Relaxed crystal structures

Ni16Ti7SbO32 (P-43m), relaxed in HSE06:
{"group": "P-43m", "cell": {"a": 8.367}, "sites": [["Ni", "4e", 0.3756, 0.3756, 0.3756], ["Ni", "12i", 0.1268, 0.1268, 0.3789], ["Ti", "3c", 0, 0.5, 0.5], ["Ti", "4e", 0.7499, 0.7499, 0.7499], ["Sb", "1a", 0, 0, 0], ["O", "4e", 0.1374, 0.1374, 0.1374], ["O", "4e", 0.6234, 0.6234, 0.6234], ["O", "12i", 0.1229, 0.1229, 0.6252], ["O", "12i", 0.3747, 0.3747, 0.1277]]}

Ni16Ti7SbO32 (P-43m), relaxed in PBEsol:
{"group": "P-43m", "cell": {"a": 8.296}, "sites": [["Ni", "4e", 0.3759, 0.3759, 0.3759], ["Ni", "12i", 0.127, 0.127, 0.3792], ["Ti", "3c", 0, 0.5, 0.5], ["Ti", "4e", 0.7501, 0.7501, 0.7501], ["Sb", "1a", 0, 0, 0], ["O", "4e", 0.1405, 0.1405, 0.1405], ["O", "4e", 0.6212, 0.6212, 0.6212], ["O", "12i", 0.1204, 0.1204, 0.6237], ["O", "12i", 0.3727, 0.3727, 0.1302]]}

Ni16Ti7RuO32 (P-43m), relaxed in HSE06:
{"group": "P-43m", "cell": {"a": 8.337}, "sites": [["Ni", "4e", 0.3751, 0.3751, 0.3751], ["Ni", "12i", 0.1251, 0.1251, 0.3757], ["Ti", "3c", 0, 0.5, 0.5], ["Ti", "4e", 0.75, 0.75, 0.75], ["Ru", "1a", 0, 0, 0], ["O", "4e", 0.131, 0.131, 0.131], ["O", "4e", 0.6233, 0.6233, 0.6233], ["O", "12i", 0.1231, 0.1231, 0.6241], ["O", "12i", 0.3735, 0.3735, 0.1268]]}

Ni16ScTi7O32 (P-43m), relaxed in HSE06:
{"group": "P-43m", "cell": {"a": 8.347}, "sites": [["Ni", "4e", 0.3753, 0.3753, 0.3753], ["Ni", "12i", 0.1264, 0.1264, 0.3758], ["Sc", "1a", 0, 0, 0], ["Ti", "3c", 0, 0.5, 0.5], ["Ti", "4e", 0.7498, 0.7498, 0.7498], ["O", "4e", 0.1374, 0.1374, 0.1374], ["O", "4e", 0.6235, 0.6235, 0.6235], ["O", "12i", 0.1231, 0.1231, 0.6235], ["O", "12i", 0.3746, 0.3746, 0.1278]]}

Ni16Ti7SiO32 (P-43m), relaxed in HSE06:
{"group": "P-43m", "cell": {"a": 8.297}, "sites": [["Ni", "4e", 0.3745, 0.3745, 0.3745], ["Ni", "12i", 0.1231, 0.1231, 0.3715], ["Ti", "3c", 0, 0.5, 0.5], ["Ti", "4e", 0.7507, 0.7507, 0.7507], ["Si", "1a", 0, 0, 0], ["O", "4e", 0.1157, 0.1157, 0.1157], ["O", "4e", 0.6235, 0.6235, 0.6235], ["O", "12i", 0.1235, 0.1235, 0.6213], ["O", "12i", 0.3718, 0.3718, 0.1257]]}

Ni16Ti7GeO32 (P-43m), relaxed in HSE06:
{"group": "P-43m", "cell": {"a": 8.319}, "sites": [["Ni", "4e", 0.3747, 0.3747, 0.3747], ["Ni", "12i", 0.1241, 0.1241, 0.3739], ["Ti", "3c", 0, 0.5, 0.5], ["Ti", "4e", 0.7502, 0.7502, 0.7502], ["Ge", "1a", 0, 0, 0], ["O", "4e", 0.1235, 0.1235, 0.1235], ["O", "4e", 0.6233, 0.6233, 0.6233], ["O", "12i", 0.1234, 0.1234, 0.6226], ["O", "12i", 0.3726, 0.3726, 0.1262]]}

Ni16Ti7MoO32 (P-43m), relaxed in HSE06:
{"group": "P-43m", "cell": {"a": 8.347}, "sites": [["Ni", "4e", 0.3752, 0.3752, 0.3752], ["Ni", "12i", 0.1257, 0.1257, 0.3764], ["Ti", "3c", 0, 0.5, 0.5], ["Ti", "4e", 0.7495, 0.7495, 0.7495], ["Mo", "1a", 0, 0, 0], ["O", "4e", 0.1319, 0.1319, 0.1319], ["O", "4e", 0.623, 0.623, 0.623], ["O", "12i", 0.123, 0.123, 0.6248], ["O", "12i", 0.3739, 0.3739, 0.1271]]}

Ni16Ti7SnO32 (P-43m), relaxed in HSE06:
{"group": "P-43m", "cell": {"a": 8.357}, "sites": [["Ni", "4e", 0.3753, 0.3753, 0.3753], ["Ni", "12i", 0.1261, 0.1261, 0.3776], ["Ti", "3c", 0, 0.5, 0.5], ["Ti", "4e", 0.7495, 0.7495, 0.7495], ["Sn", "1a", 0, 0, 0], ["O", "4e", 0.1353, 0.1353, 0.1353], ["O", "4e", 0.6231, 0.6231, 0.6231], ["O", "12i", 0.123, 0.123, 0.6251], ["O", "12i", 0.3743, 0.3743, 0.1274]]}

Ni16ZrTi7O32 (P-43m), relaxed in HSE06:
{"group": "P-43m", "cell": {"a": 8.364}, "sites": [["Ni", "4e", 0.3754, 0.3754, 0.3754], ["Ni", "12i", 0.1267, 0.1267, 0.3778], ["Zr", "1a", 0, 0, 0], ["Ti", "3c", 0, 0.5, 0.5], ["Ti", "4e", 0.7491, 0.7491, 0.7491], ["O", "4e", 0.1357, 0.1357, 0.1357], ["O", "4e", 0.6229, 0.6229, 0.6229], ["O", "12i", 0.1231, 0.1231, 0.6255], ["O", "12i", 0.3747, 0.3747, 0.1277]]}

Ni16InTi7O32 (P-43m), relaxed in HSE06:
{"group": "P-43m", "cell": {"a": 8.359}, "sites": [["Ni", "4e", 0.3755, 0.3755, 0.3755], ["Ni", "12i", 0.1268, 0.1268, 0.3773], ["In", "1a", 0, 0, 0], ["Ti", "3c", 0, 0.5, 0.5], ["Ti", "4e", 0.7501, 0.7501, 0.7501], ["O", "4e", 0.1412, 0.1412, 0.1412], ["O", "4e", 0.6238, 0.6238, 0.6238], ["O", "12i", 0.1228, 0.1228, 0.624], ["O", "12i", 0.375, 0.375, 0.1282]]}
